Relaxed structures from a DFT study of the reaction O-H* + Si2Cl6 → O-Si(SiCl3)Cl2* + HCl (first ligand exchange; SiCl3 = trichlorosilyl) on amorphous SiO2 with 4.1 OH per nm²

They can include metastable forms and reference structures, such as a clean host or a free molecule. Learned potentials proposed many of the starting structures, and made any amorphous part.

A slab (H12O60Si29), relaxed in r2SCAN+rVV10 with the first 34 atoms held:
101
Lattice="12.0481 0 0 -0.1842 12.0409 0 0 0 30" pbc="T T F"
H 6.495 8.504 6
H 1.397 2.37 6.221
H 5.891 4.253 6.189
H 11.44 11.547 6.235
O 0.269 11.591 6.618
O 0.771 2.226 6.933
O 8.161 3.645 7.092
H 10.633 4.226 7.212
Si 6.606 3.958 7.436
Si 6.571 8.685 7.449
Si 0.771 0.764 7.654
O 7.192 10.182 7.744
H 2.94 4.14 7.884
Si 9.444 3.98 8.027
O 5.941 2.668 8.148
O 7.549 7.546 8.092
O 5.076 8.57 8.086
O 2.237 0.405 8.21
O 6.488 5.182 8.481
O 9.145 0.083 8.704
O 11.695 0.874 8.784
O 9.067 5.368 8.81
O 3.884 10.753 8.875
O 9.703 2.679 8.951
Si 7.654 6.183 8.968
Si 7.948 10.878 9.001
Si 3.326 0.06 9.346
Si 10.2 1.178 9.301
Si 4.285 9.267 9.312
O 8.806 9.659 9.647
O 2.968 8.441 9.835
O 6.863 11.426 10.101
O 5.329 9.28 10.562
O 2.308 11.819 10.685
Si 3.017 4.295 9.329
O 3.016 5.892 9.455
O 4.471 1.165 9.66
Si 5.367 2.514 9.67
O 4.386 3.748 9.987
O 1.81 3.596 10.157
O 7.321 6.419 10.536
Si 2.854 7.019 10.568
O 6.529 2.623 10.811
O 10.351 1.095 10.902
Si 9.196 9.472 11.215
O 1.409 6.781 11.273
O 11.73 3.277 11.547
O 10.682 9.995 11.502
O 4.136 7.027 11.574
Si 1.298 3.309 11.669
O 9.001 7.959 11.715
Si 7.107 11.491 11.705
O 9.043 3.181 11.774
Si 10.452 2.364 11.912
Si 4.96 8.401 11.91
O 7.966 0.862 12.035
Si 7.61 2.435 12.011
Si 7.655 7.082 11.966
Si 2.011 0.28 12.142
O 8.179 10.362 12.103
O 1.947 1.913 12.218
O 0.334 11.781 12.372
O 6.407 7.998 12.489
O 1.688 4.568 12.65
Si 1.179 6.119 12.74
O 5.863 11.322 12.724
O 3.964 9.255 12.846
Si 11.428 10.572 12.813
O 7.94 6.051 13.171
O 11.714 6.14 13.343
O 2.764 11.62 13.268
O 10.726 1.831 13.403
O 0.229 9.31 13.363
O 7.136 2.758 13.523
O 1.965 7.169 13.713
O 10.37 11.219 13.885
Si 3.371 10.274 13.956
Si 1.174 8.45 14.366
Si 5.953 11.277 14.377
Si 10.307 0.7 14.47
H 8.014 10.41 14.48
Si 8.235 6.461 14.73
O 8.749 0.932 14.809
Si 11.196 6.602 14.832
O 9.704 7.182 14.757
O 6.229 0.727 14.948
Si 7.388 1.849 14.875
O 2.283 9.496 14.883
O 7.136 10.262 14.853
O 4.575 10.672 14.936
H 7.029 8.342 15.13
O 7.111 7.406 15.366
O 0.153 7.751 15.421
O 8.342 5.111 15.632
O 11.264 0.957 15.751
O 11.11 5.313 15.829
H 11.843 4.698 15.91
H 9.247 4.927 15.93
H 7.536 3.697 16.071
O 7.318 2.752 16.186
H 11.178 0.394 16.521

A slab (Cl6H12O60Si31), relaxed in r2SCAN+rVV10 with the first 34 atoms held:
109
Lattice="12.0481 0 0 -0.1842 12.0409 0 0 0 30" pbc="T T F"
H 6.495 8.504 6
H 1.397 2.37 6.221
H 5.891 4.253 6.189
H 11.44 11.547 6.235
O 0.269 11.591 6.618
O 0.771 2.226 6.933
O 8.161 3.645 7.092
H 10.633 4.226 7.212
Si 6.606 3.958 7.436
Si 6.571 8.685 7.449
Si 0.771 0.764 7.654
O 7.192 10.182 7.744
H 2.94 4.14 7.884
Si 9.444 3.98 8.027
O 5.941 2.668 8.148
O 7.549 7.546 8.092
O 5.076 8.57 8.086
O 2.237 0.405 8.21
O 6.488 5.182 8.481
O 9.145 0.083 8.704
O 11.695 0.874 8.784
O 9.067 5.368 8.81
O 3.884 10.753 8.875
O 9.703 2.679 8.951
Si 7.654 6.183 8.968
Si 7.948 10.878 9.001
Si 3.326 0.06 9.346
Si 10.2 1.178 9.301
Si 4.285 9.267 9.312
O 8.806 9.659 9.647
O 2.968 8.441 9.835
O 6.863 11.426 10.101
O 5.329 9.28 10.562
O 2.308 11.819 10.685
Si 3.014 4.292 9.33
O 3.005 5.888 9.467
O 4.472 1.164 9.661
Si 5.367 2.514 9.669
O 4.385 3.746 9.99
O 1.805 3.581 10.146
O 7.318 6.418 10.536
Si 2.846 7.022 10.574
O 6.534 2.622 10.806
O 10.352 1.092 10.903
Si 9.2 9.469 11.212
O 1.399 6.798 11.278
O 10.691 9.986 11.482
O 11.733 3.272 11.561
O 4.129 7.031 11.58
Si 1.301 3.309 11.664
O 8.999 7.957 11.715
Si 7.11 11.487 11.704
O 9.05 3.174 11.783
Si 10.458 2.353 11.924
Si 4.957 8.403 11.912
O 7.966 0.858 12.039
Si 7.614 2.432 12.007
Si 7.651 7.084 11.965
Si 2.014 0.284 12.142
O 8.185 10.359 12.101
O 1.955 1.918 12.219
O 0.337 11.785 12.369
O 6.404 7.999 12.491
O 1.699 4.58 12.624
Si 1.178 6.125 12.744
O 5.868 11.315 12.724
O 3.965 9.261 12.85
Si 11.434 10.567 12.794
O 7.928 6.052 13.172
O 0.244 9.311 13.338
O 2.772 11.632 13.27
O 10.734 1.813 13.415
O 11.719 6.131 13.363
O 7.129 2.76 13.515
O 1.966 7.176 13.713
O 10.355 11.202 13.847
Si 3.372 10.283 13.958
Si 1.177 8.461 14.362
Si 5.961 11.27 14.375
Si 10.307 0.66 14.47
H 8.019 10.387 14.479
Cl 4.838 4.986 14.709
Si 8.236 6.464 14.728
O 9.698 7.195 14.742
O 8.763 0.964 14.82
Si 11.193 6.622 14.843
O 6.243 0.722 14.944
Si 7.389 1.855 14.866
O 2.283 9.507 14.882
O 7.141 10.254 14.855
O 4.579 10.677 14.94
H 7.041 8.345 15.157
O 7.115 7.404 15.382
O 0.144 7.781 15.415
Cl 1.466 3.168 15.581
O 8.364 5.108 15.621
O 11.249 0.682 15.782
H 9.27 4.957 15.939
O 11.107 5.358 15.87
H 11.879 4.79 15.981
H 7.546 3.704 16.055
O 7.296 2.765 16.174
H 11.233 1.443 16.363
Si 4.229 5.145 16.64
Cl 3.111 6.826 16.896
Cl 3.903 1.576 17.14
Si 2.867 3.308 17.098
Cl 5.78 5.178 17.939
Cl 1.851 3.594 18.839

A slab (Cl6H12O60Si31), relaxed in r2SCAN+rVV10 with the first 34 atoms held:
109
Lattice="12.0481 0 0 -0.1842 12.0409 0 0 0 30" pbc="T T F"
H 6.495 8.504 6
H 1.397 2.37 6.221
H 5.891 4.253 6.189
H 11.44 11.547 6.235
O 0.269 11.591 6.618
O 0.771 2.226 6.933
O 8.161 3.645 7.092
H 10.633 4.226 7.212
Si 6.606 3.958 7.436
Si 6.571 8.685 7.449
Si 0.771 0.764 7.654
O 7.192 10.182 7.744
H 2.94 4.14 7.884
Si 9.444 3.98 8.027
O 5.941 2.668 8.148
O 7.549 7.546 8.092
O 5.076 8.57 8.086
O 2.237 0.405 8.21
O 6.488 5.182 8.481
O 9.145 0.083 8.704
O 11.695 0.874 8.784
O 9.067 5.368 8.81
O 3.884 10.753 8.875
O 9.703 2.679 8.951
Si 7.654 6.183 8.968
Si 7.948 10.878 9.001
Si 3.326 0.06 9.346
Si 10.2 1.178 9.301
Si 4.285 9.267 9.312
O 8.806 9.659 9.647
O 2.968 8.441 9.835
O 6.863 11.426 10.101
O 5.329 9.28 10.562
O 2.308 11.819 10.685
Si 3.013 4.292 9.329
O 2.999 5.887 9.468
O 4.472 1.165 9.661
Si 5.366 2.516 9.669
O 4.384 3.748 9.989
O 1.804 3.575 10.141
O 7.32 6.42 10.536
Si 2.844 7.022 10.574
O 6.534 2.628 10.805
O 10.356 1.096 10.903
Si 9.2 9.472 11.213
O 1.398 6.801 11.281
O 10.687 9.994 11.49
O 11.735 3.276 11.561
O 4.13 7.029 11.577
Si 1.304 3.309 11.661
O 9 7.96 11.715
Si 7.109 11.489 11.704
O 9.05 3.176 11.787
Si 10.46 2.357 11.922
Si 4.957 8.401 11.911
O 7.969 0.86 12.025
Si 7.614 2.432 12.004
Si 7.653 7.085 11.966
Si 2.016 0.283 12.143
O 8.183 10.36 12.104
O 1.954 1.916 12.217
O 0.342 11.78 12.376
O 6.404 7.998 12.492
O 1.71 4.581 12.615
Si 1.184 6.122 12.745
O 5.869 11.321 12.727
O 3.964 9.259 12.848
Si 11.434 10.566 12.803
O 7.934 6.053 13.171
O 0.236 9.304 13.346
O 2.776 11.631 13.269
O 10.739 1.816 13.412
O 11.728 6.12 13.369
O 7.125 2.749 13.514
O 1.971 7.175 13.713
O 10.369 11.207 13.87
Si 3.371 10.28 13.957
Si 1.177 8.455 14.364
Si 5.955 11.271 14.378
Si 10.299 0.68 14.468
H 8.01 10.392 14.461
Cl 4.887 5.006 14.695
Si 8.247 6.457 14.728
O 9.709 7.191 14.742
O 8.736 0.915 14.786
Si 11.2 6.608 14.85
Si 7.385 1.842 14.863
O 2.276 9.512 14.881
O 7.139 10.257 14.856
O 4.577 10.668 14.941
O 6.225 0.722 14.953
H 7.047 8.337 15.153
O 7.129 7.399 15.388
O 0.151 7.77 15.421
Cl 1.51 3.229 15.568
O 8.376 5.098 15.614
O 11.22 0.906 15.778
H 9.286 4.943 15.924
O 11.099 5.347 15.876
H 11.835 4.728 15.962
H 7.579 3.689 16.052
O 7.327 2.75 16.173
H 11.003 0.435 16.583
Si 4.283 5.185 16.628
Cl 3.209 6.898 16.873
Cl 3.931 1.634 17.132
Si 2.895 3.369 17.084
Cl 5.837 5.197 17.925
Cl 1.898 3.665 18.833

A slab (Cl6H12O60Si31), relaxed in r2SCAN+rVV10 with the first 34 atoms held:
109
Lattice="12.0481 0 0 -0.1842 12.0409 0 0 0 30" pbc="T T F"
H 6.495 8.504 6
H 1.397 2.37 6.221
H 5.891 4.253 6.189
H 11.44 11.547 6.235
O 0.269 11.591 6.618
O 0.771 2.226 6.933
O 8.161 3.645 7.092
H 10.633 4.226 7.212
Si 6.606 3.958 7.436
Si 6.571 8.685 7.449
Si 0.771 0.764 7.654
O 7.192 10.182 7.744
H 2.94 4.14 7.884
Si 9.444 3.98 8.027
O 5.941 2.668 8.148
O 7.549 7.546 8.092
O 5.076 8.57 8.086
O 2.237 0.405 8.21
O 6.488 5.182 8.481
O 9.145 0.083 8.704
O 11.695 0.874 8.784
O 9.067 5.368 8.81
O 3.884 10.753 8.875
O 9.703 2.679 8.951
Si 7.654 6.183 8.968
Si 7.948 10.878 9.001
Si 3.326 0.06 9.346
Si 10.2 1.178 9.301
Si 4.285 9.267 9.312
O 8.806 9.659 9.647
O 2.968 8.441 9.835
O 6.863 11.426 10.101
O 5.329 9.28 10.562
O 2.308 11.819 10.685
Si 3.02 4.298 9.329
O 3.025 5.895 9.452
O 4.471 1.164 9.66
Si 5.367 2.513 9.669
O 4.387 3.747 9.989
O 1.809 3.604 10.156
O 7.323 6.419 10.538
Si 2.853 7.018 10.568
O 6.534 2.619 10.804
O 10.357 1.102 10.902
Si 9.195 9.475 11.216
O 1.408 6.773 11.27
O 10.677 10.007 11.508
O 11.735 3.288 11.551
O 4.135 7.028 11.576
Si 1.304 3.317 11.67
O 9.002 7.961 11.715
Si 7.107 11.494 11.704
O 9.045 3.185 11.771
Si 10.458 2.372 11.912
Si 4.961 8.401 11.911
O 7.972 0.862 12.037
Si 7.614 2.435 12.003
Si 7.657 7.084 11.967
Si 2.009 0.282 12.139
O 8.172 10.359 12.104
O 1.95 1.915 12.205
O 0.333 11.788 12.383
O 6.407 7.996 12.492
O 1.708 4.572 12.651
Si 1.19 6.121 12.745
O 5.863 11.331 12.725
Si 11.416 10.586 12.823
O 3.972 9.259 12.851
O 7.942 6.055 13.174
O 2.773 11.625 13.257
O 10.728 1.841 13.404
O 11.736 6.127 13.369
O 0.213 9.324 13.378
O 7.128 2.766 13.51
O 1.97 7.196 13.695
O 10.35 11.241 13.884
Si 3.376 10.283 13.955
Si 1.177 8.465 14.365
Si 5.955 11.287 14.377
Si 10.302 0.722 14.479
H 8.018 10.422 14.463
Cl 4.861 5.149 14.665
Si 8.264 6.46 14.729
O 9.732 7.173 14.745
O 8.75 0.982 14.834
O 6.227 0.737 14.949
Si 7.371 1.872 14.871
Si 11.225 6.6 14.859
O 2.28 9.517 14.88
O 7.146 10.28 14.852
O 4.578 10.681 14.939
H 7.081 8.355 15.146
Cl 2.879 2.102 15.282
O 7.165 7.42 15.39
O 0.171 7.764 15.431
O 8.382 5.098 15.617
O 11.268 0.958 15.755
H 9.284 4.935 15.942
O 11.136 5.335 15.879
H 7.534 3.719 16.06
O 7.235 2.793 16.169
H 11.916 4.881 16.215
H 11.134 0.443 16.551
Si 4.26 5.14 16.606
Cl 2.94 6.665 16.911
Si 3.153 3.107 17.021
Cl 1.291 3.511 17.807
Cl 5.811 5.373 17.885
Cl 4.172 1.957 18.339

A slab (Cl6H12O60Si31), relaxed in r2SCAN+rVV10 with the first 34 atoms held:
109
Lattice="12.0481 0 0 -0.1842 12.0409 0 0 0 30" pbc="T T F"
H 6.495 8.504 6
H 1.397 2.37 6.221
H 5.891 4.253 6.189
H 11.44 11.547 6.236
O 0.269 11.59 6.618
O 0.771 2.226 6.933
O 8.161 3.645 7.092
H 10.634 4.226 7.212
Si 6.606 3.958 7.436
Si 6.571 8.685 7.449
Si 0.771 0.764 7.654
O 7.192 10.182 7.744
H 2.94 4.14 7.884
Si 9.444 3.98 8.027
O 5.941 2.668 8.148
O 7.549 7.546 8.092
O 5.076 8.57 8.086
O 2.237 0.405 8.21
O 6.488 5.182 8.481
O 9.145 0.083 8.704
O 11.695 0.874 8.784
O 9.067 5.368 8.81
O 3.884 10.753 8.875
O 9.703 2.679 8.951
Si 7.654 6.183 8.968
Si 7.948 10.878 9
Si 3.326 0.06 9.346
Si 10.2 1.178 9.301
Si 4.285 9.267 9.312
O 8.806 9.659 9.647
O 2.968 8.441 9.835
O 6.863 11.426 10.101
O 5.329 9.28 10.562
O 2.308 11.819 10.685
Si 3.017 4.294 9.329
O 3.012 5.89 9.462
O 4.471 1.165 9.661
Si 5.366 2.515 9.67
O 4.386 3.748 9.989
O 1.809 3.588 10.151
O 7.32 6.42 10.536
Si 2.849 7.021 10.572
O 6.53 2.623 10.809
O 10.352 1.093 10.902
Si 9.195 9.471 11.215
O 1.4 6.794 11.27
O 11.734 3.275 11.547
O 10.681 9.996 11.496
O 4.131 7.029 11.579
Si 1.302 3.312 11.667
O 8.998 7.958 11.717
Si 7.106 11.489 11.704
O 9.047 3.181 11.766
Si 10.456 2.363 11.911
Si 4.958 8.403 11.912
O 7.964 0.86 12.037
Si 7.616 2.434 12.004
Si 7.652 7.082 11.966
Si 2.01 0.285 12.14
O 8.179 10.36 12.104
O 1.956 1.919 12.218
O 0.328 11.796 12.363
O 6.406 8 12.491
O 1.691 4.581 12.632
Si 1.17 6.126 12.735
O 5.86 11.316 12.72
Si 11.43 10.58 12.803
O 3.965 9.259 12.85
O 7.927 6.042 13.167
O 11.708 6.143 13.343
O 0.246 9.327 13.345
O 2.756 11.62 13.27
O 10.724 1.833 13.405
O 7.15 2.764 13.518
O 1.957 7.176 13.707
O 10.371 11.22 13.878
Si 3.365 10.276 13.959
Si 1.17 8.458 14.36
Si 5.949 11.275 14.371
Si 10.309 0.698 14.469
H 8.004 10.394 14.481
Cl 4.555 4.397 14.716
Si 8.231 6.44 14.729
O 9.691 7.176 14.749
O 8.752 0.933 14.814
Si 11.189 6.608 14.834
O 6.229 0.731 14.93
Si 7.391 1.848 14.866
O 2.282 9.495 14.888
O 7.125 10.257 14.855
O 4.569 10.682 14.939
H 7.001 8.299 15.142
O 7.097 7.365 15.38
O 0.13 7.778 15.406
O 8.361 5.085 15.622
O 11.268 0.948 15.748
Cl 1.656 3.161 15.775
O 11.115 5.33 15.841
H 11.875 4.746 15.95
H 9.273 4.917 15.917
H 7.555 3.69 16.067
O 7.299 2.751 16.178
Si 3.315 4.258 16.312
H 11.184 0.389 16.522
Cl 2.693 6.115 16.876
Cl 4.665 1.289 17.837
Si 4.255 3.239 18.188
Cl 5.899 4.267 18.781
Cl 2.828 3.366 19.641

A slab (H12O60Si29), relaxed in r2SCAN+rVV10 with the first 34 atoms held:
101
Lattice="12.0481 0 0 -0.1842 12.0409 0 0 0 30" pbc="T T F"
H 6.495 8.504 6
H 1.397 2.37 6.221
H 5.891 4.253 6.189
H 11.44 11.547 6.236
O 0.269 11.59 6.618
O 0.771 2.226 6.933
O 8.161 3.645 7.092
H 10.634 4.226 7.212
Si 6.606 3.958 7.436
Si 6.571 8.685 7.449
Si 0.771 0.764 7.654
O 7.192 10.182 7.744
H 2.94 4.14 7.884
Si 9.444 3.98 8.027
O 5.941 2.668 8.148
O 7.549 7.546 8.092
O 5.076 8.57 8.086
O 2.237 0.405 8.21
O 6.488 5.182 8.481
O 9.145 0.083 8.704
O 11.695 0.874 8.784
O 9.067 5.368 8.81
O 3.884 10.753 8.875
O 9.703 2.679 8.951
Si 7.654 6.183 8.968
Si 7.948 10.878 9
Si 3.326 0.06 9.346
Si 10.2 1.178 9.301
Si 4.285 9.267 9.312
O 8.806 9.659 9.647
O 2.968 8.441 9.835
O 6.863 11.426 10.101
O 5.329 9.28 10.562
O 2.308 11.819 10.685
Si 3.023 4.287 9.323
O 3.025 5.883 9.444
O 4.471 1.163 9.66
Si 5.363 2.513 9.662
O 4.391 3.748 9.991
O 1.82 3.553 10.127
O 7.339 6.413 10.54
Si 2.858 7.013 10.553
O 6.536 2.619 10.788
O 10.35 1.099 10.903
O 1.402 6.772 11.229
Si 9.172 9.486 11.224
O 11.756 3.269 11.537
O 10.641 10.045 11.522
Si 1.326 3.287 11.649
O 4.131 7.023 11.569
O 9.053 3.2 11.717
O 9.018 7.967 11.698
Si 7.085 11.507 11.707
Si 10.459 2.384 11.891
Si 4.98 8.38 11.913
Si 7.629 2.456 11.969
Si 7.699 7.061 11.977
Si 1.989 0.26 12.139
O 7.958 0.876 12.057
O 8.127 10.353 12.11
O 1.961 1.895 12.221
O 0.301 11.799 12.375
O 6.415 7.94 12.499
O 1.76 4.556 12.591
Si 1.177 6.082 12.68
O 5.822 11.388 12.717
Si 11.383 10.605 12.839
O 4.015 9.229 12.892
O 8.063 6.021 13.148
O 11.711 6.03 13.259
O 2.711 11.556 13.258
O 10.675 1.883 13.402
O 0.159 9.338 13.406
O 7.162 2.836 13.478
O 1.908 7.153 13.677
O 10.331 11.278 13.903
Si 3.332 10.229 13.969
Si 1.082 8.403 14.358
Si 5.876 11.371 14.368
Si 10.297 0.75 14.484
H 7.964 10.545 14.554
Si 8.348 6.449 14.716
Si 7.38 1.917 14.805
O 6.177 0.847 14.915
O 8.74 1.026 14.865
Si 11.429 6.189 14.879
O 8.339 8.054 14.864
H 7.53 8.574 14.94
O 2.243 9.418 14.872
O 7.074 10.423 14.905
O 4.507 10.752 14.94
O 9.864 6.015 15.108
O 0.046 7.629 15.355
O 0.1 4.985 15.706
O 7.276 5.767 15.696
O 11.256 0.88 15.778
H 7.227 4.801 15.764
O 7.331 2.993 16.024
H 11.455 1.766 16.091
H 0.971 5.165 16.064
H 7.408 2.674 16.925

A slab (Cl5H11O60Si31), relaxed in r2SCAN+rVV10 with the first 34 atoms held:
107
Lattice="12.0481 0 0 -0.1842 12.0409 0 0 0 30" pbc="T T F"
H 6.495 8.504 6
H 1.397 2.37 6.221
H 5.891 4.253 6.189
H 11.44 11.547 6.235
O 0.269 11.591 6.618
O 0.771 2.226 6.933
O 8.161 3.645 7.092
H 10.633 4.226 7.212
Si 6.606 3.958 7.436
Si 6.571 8.685 7.449
Si 0.771 0.764 7.654
O 7.192 10.182 7.744
H 2.94 4.14 7.884
Si 9.444 3.98 8.027
O 5.941 2.668 8.148
O 7.549 7.546 8.092
O 5.076 8.57 8.086
O 2.237 0.405 8.21
O 6.488 5.182 8.481
O 9.145 0.083 8.704
O 11.695 0.874 8.784
O 9.067 5.368 8.81
O 3.884 10.753 8.875
O 9.703 2.679 8.951
Si 7.654 6.183 8.968
Si 7.948 10.878 9.001
Si 3.326 0.06 9.346
Si 10.2 1.178 9.301
Si 4.285 9.267 9.312
O 8.806 9.659 9.647
O 2.968 8.441 9.835
O 6.863 11.426 10.101
O 5.329 9.28 10.562
O 2.308 11.819 10.685
Si 3.015 4.293 9.331
O 3.004 5.888 9.463
O 4.471 1.164 9.66
Si 5.367 2.514 9.67
O 4.386 3.747 9.988
O 1.807 3.585 10.155
O 7.319 6.42 10.535
Si 2.849 7.021 10.573
O 6.531 2.613 10.811
O 10.352 1.095 10.903
Si 9.2 9.466 11.212
O 1.404 6.799 11.281
O 10.689 9.989 11.485
O 11.73 3.277 11.56
O 4.136 7.026 11.573
Si 1.299 3.312 11.671
O 9.002 7.955 11.714
Si 7.11 11.485 11.704
O 9.041 3.175 11.783
Si 10.452 2.362 11.916
Si 4.96 8.4 11.91
O 7.968 0.855 12.048
Si 7.607 2.428 12.016
Si 7.654 7.079 11.966
Si 2.015 0.283 12.143
O 8.185 10.358 12.101
O 1.949 1.916 12.222
O 0.337 11.784 12.379
O 6.407 7.997 12.491
O 1.693 4.581 12.636
Si 1.176 6.13 12.745
O 5.868 11.309 12.723
O 3.96 9.255 12.842
Si 11.428 10.569 12.798
O 7.937 6.039 13.162
O 2.773 11.626 13.268
O 10.725 1.819 13.407
O 11.714 6.147 13.352
O 0.231 9.315 13.356
O 7.125 2.752 13.524
O 1.963 7.175 13.722
O 10.345 11.214 13.848
Si 3.373 10.275 13.954
Si 1.172 8.459 14.37
H 8.017 10.352 14.444
Si 5.965 11.257 14.374
Si 10.285 0.676 14.452
Si 8.242 6.431 14.726
O 9.694 7.184 14.745
Si 11.191 6.617 14.841
O 7.148 10.242 14.848
O 6.239 0.707 14.946
O 8.761 0.977 14.853
Si 7.368 1.857 14.887
O 2.281 9.506 14.882
O 4.585 10.656 14.933
H 7.017 8.286 15.159
O 7.102 7.347 15.379
O 0.144 7.773 15.422
O 8.38 5.067 15.602
O 11.248 0.78 15.748
Cl 1.818 3.496 15.697
O 11.11 5.343 15.85
H 9.286 4.903 15.915
H 11.885 4.79 16.001
H 7.52 3.694 16.087
O 7.236 2.764 16.188
Cl 3.104 0.664 16.805
Si 11.622 1.244 17.241
Si 1.738 2.101 17.218
Cl 10.35 2.711 17.863
Cl 11.335 11.702 18.508
Cl 2.176 3.022 18.971

A slab (Cl5H11O60Si31), relaxed in r2SCAN+rVV10 with the first 34 atoms held:
107
Lattice="12.0481 0 0 -0.1842 12.0409 0 0 0 30" pbc="T T F"
H 6.495 8.504 6
H 1.397 2.37 6.221
H 5.891 4.253 6.189
H 11.44 11.547 6.235
O 0.269 11.591 6.618
O 0.771 2.226 6.933
O 8.161 3.645 7.092
H 10.633 4.226 7.212
Si 6.606 3.958 7.436
Si 6.571 8.685 7.449
Si 0.771 0.764 7.654
O 7.192 10.182 7.744
H 2.94 4.14 7.884
Si 9.444 3.98 8.027
O 5.941 2.668 8.148
O 7.549 7.546 8.092
O 5.076 8.57 8.086
O 2.237 0.405 8.21
O 6.488 5.182 8.481
O 9.145 0.083 8.704
O 11.695 0.874 8.784
O 9.067 5.368 8.81
O 3.884 10.753 8.875
O 9.703 2.679 8.951
Si 7.654 6.183 8.968
Si 7.948 10.878 9.001
Si 3.326 0.06 9.346
Si 10.2 1.178 9.301
Si 4.285 9.267 9.312
O 8.806 9.659 9.647
O 2.968 8.441 9.835
O 6.863 11.426 10.101
O 5.329 9.28 10.562
O 2.308 11.819 10.685
Si 3.015 4.296 9.332
O 3.007 5.892 9.463
O 4.47 1.165 9.66
Si 5.367 2.515 9.67
O 4.387 3.749 9.987
O 1.81 3.594 10.162
O 7.32 6.419 10.536
Si 2.851 7.021 10.576
O 6.528 2.616 10.813
O 10.355 1.098 10.901
Si 9.202 9.466 11.211
O 1.411 6.79 11.291
O 10.694 9.982 11.48
O 11.731 3.283 11.557
O 4.136 7.029 11.578
Si 1.301 3.314 11.677
O 9.002 7.955 11.713
Si 7.115 11.489 11.703
O 9.041 3.182 11.775
Si 10.452 2.369 11.909
Si 4.961 8.402 11.911
O 7.976 0.859 12.038
Si 7.61 2.431 12.013
Si 7.654 7.08 11.967
Si 2.016 0.283 12.144
O 8.19 10.362 12.101
O 1.948 1.916 12.222
O 0.338 11.783 12.376
O 6.409 8.002 12.488
O 1.692 4.575 12.654
O 5.874 11.322 12.725
Si 1.18 6.125 12.758
O 3.961 9.26 12.841
Si 11.436 10.561 12.791
O 7.934 6.046 13.169
O 0.243 9.311 13.348
O 2.771 11.629 13.273
O 10.722 1.821 13.399
O 11.716 6.147 13.362
O 7.137 2.748 13.527
O 1.968 7.173 13.732
O 10.351 11.202 13.842
Si 3.376 10.278 13.956
Si 10.29 0.666 14.434
Si 1.176 8.46 14.374
H 8.022 10.366 14.45
Si 5.97 11.266 14.376
Si 8.234 6.461 14.728
O 9.691 7.206 14.74
O 8.765 0.948 14.836
Si 11.185 6.628 14.844
O 7.151 10.249 14.847
Si 7.389 1.851 14.886
O 2.285 9.508 14.885
O 4.59 10.662 14.93
O 6.245 0.714 14.959
H 7.027 8.334 15.148
O 7.098 7.392 15.364
O 0.141 7.782 15.425
O 8.36 5.108 15.624
O 11.255 0.772 15.731
Cl 1.254 2.958 15.848
H 9.266 4.952 15.944
O 11.088 5.365 15.863
H 11.828 4.756 15.977
H 7.549 3.702 16.075
O 7.306 2.762 16.189
Si 0.01 1.627 16.826
Cl 3.174 0.067 17.309
Cl 10.757 2.7 17.964
Cl 0.244 10.364 17.985
Si 1.307 0.155 18.095
Cl 1.398 0.769 20.028

A slab (Cl5H11O60Si31), relaxed in r2SCAN+rVV10 with the first 34 atoms held:
107
Lattice="12.0481 0 0 -0.1842 12.0409 0 0 0 30" pbc="T T F"
H 6.495 8.504 6
H 1.397 2.37 6.221
H 5.891 4.253 6.189
H 11.44 11.547 6.235
O 0.269 11.591 6.618
O 0.771 2.226 6.933
O 8.161 3.645 7.092
H 10.633 4.226 7.212
Si 6.606 3.958 7.436
Si 6.571 8.685 7.449
Si 0.771 0.764 7.654
O 7.192 10.182 7.744
H 2.94 4.14 7.884
Si 9.444 3.98 8.027
O 5.941 2.668 8.148
O 7.549 7.546 8.092
O 5.076 8.57 8.086
O 2.237 0.405 8.21
O 6.488 5.182 8.481
O 9.145 0.083 8.704
O 11.695 0.874 8.784
O 9.067 5.368 8.81
O 3.884 10.753 8.875
O 9.703 2.679 8.951
Si 7.654 6.183 8.968
Si 7.948 10.878 9.001
Si 3.326 0.06 9.346
Si 10.2 1.178 9.301
Si 4.285 9.267 9.312
O 8.806 9.659 9.647
O 2.968 8.441 9.835
O 6.863 11.426 10.101
O 5.329 9.28 10.562
O 2.308 11.819 10.685
Si 3.016 4.296 9.33
O 3.009 5.892 9.457
O 4.469 1.166 9.66
Si 5.365 2.515 9.669
O 4.387 3.75 9.987
O 1.813 3.591 10.159
O 7.322 6.418 10.536
Si 2.852 7.019 10.572
O 6.527 2.619 10.809
O 10.352 1.098 10.902
Si 9.197 9.473 11.216
O 1.41 6.782 11.281
O 11.731 3.283 11.545
O 10.681 9.998 11.514
O 4.139 7.025 11.572
Si 1.3 3.311 11.672
O 9.002 7.96 11.712
Si 7.107 11.493 11.705
O 9.038 3.187 11.765
Si 10.449 2.375 11.902
Si 4.964 8.397 11.909
O 7.967 0.864 12.042
Si 7.608 2.438 12.009
Si 7.658 7.08 11.966
Si 2.013 0.277 12.143
O 8.18 10.364 12.104
O 1.946 1.911 12.22
O 0.338 11.778 12.388
O 6.411 7.997 12.488
O 1.693 4.569 12.651
Si 1.181 6.12 12.75
O 5.864 11.325 12.724
Si 11.425 10.572 12.827
O 3.973 9.25 12.85
O 7.941 6.047 13.168
O 2.774 11.612 13.258
O 10.716 1.839 13.394
O 11.719 6.14 13.356
O 0.214 9.312 13.392
O 7.131 2.769 13.519
O 1.968 7.175 13.717
O 10.367 11.237 13.893
Si 3.378 10.27 13.956
Si 1.176 8.45 14.381
Si 5.956 11.282 14.377
Si 10.285 0.713 14.456
H 8.019 10.41 14.481
Si 8.244 6.46 14.727
O 9.711 7.182 14.743
O 8.748 0.972 14.832
Si 11.201 6.599 14.848
O 6.226 0.736 14.942
Si 7.371 1.872 14.88
O 2.291 9.495 14.884
O 7.141 10.273 14.857
O 4.578 10.677 14.938
H 7.039 8.342 15.137
O 7.119 7.404 15.364
O 0.167 7.737 15.441
O 8.353 5.108 15.626
Cl 2.879 1.733 15.728
O 11.222 0.943 15.754
O 11.096 5.316 15.845
H 9.254 4.939 15.949
H 7.522 3.717 16.075
O 7.273 2.777 16.185
H 11.871 4.879 16.215
Si 11.862 0.607 17.187
Cl 0.081 10.664 17.289
Si 1.771 1.854 17.425
Cl 1.304 3.838 17.747
Cl 10.562 1.097 18.669
Cl 2.843 1.203 19.018
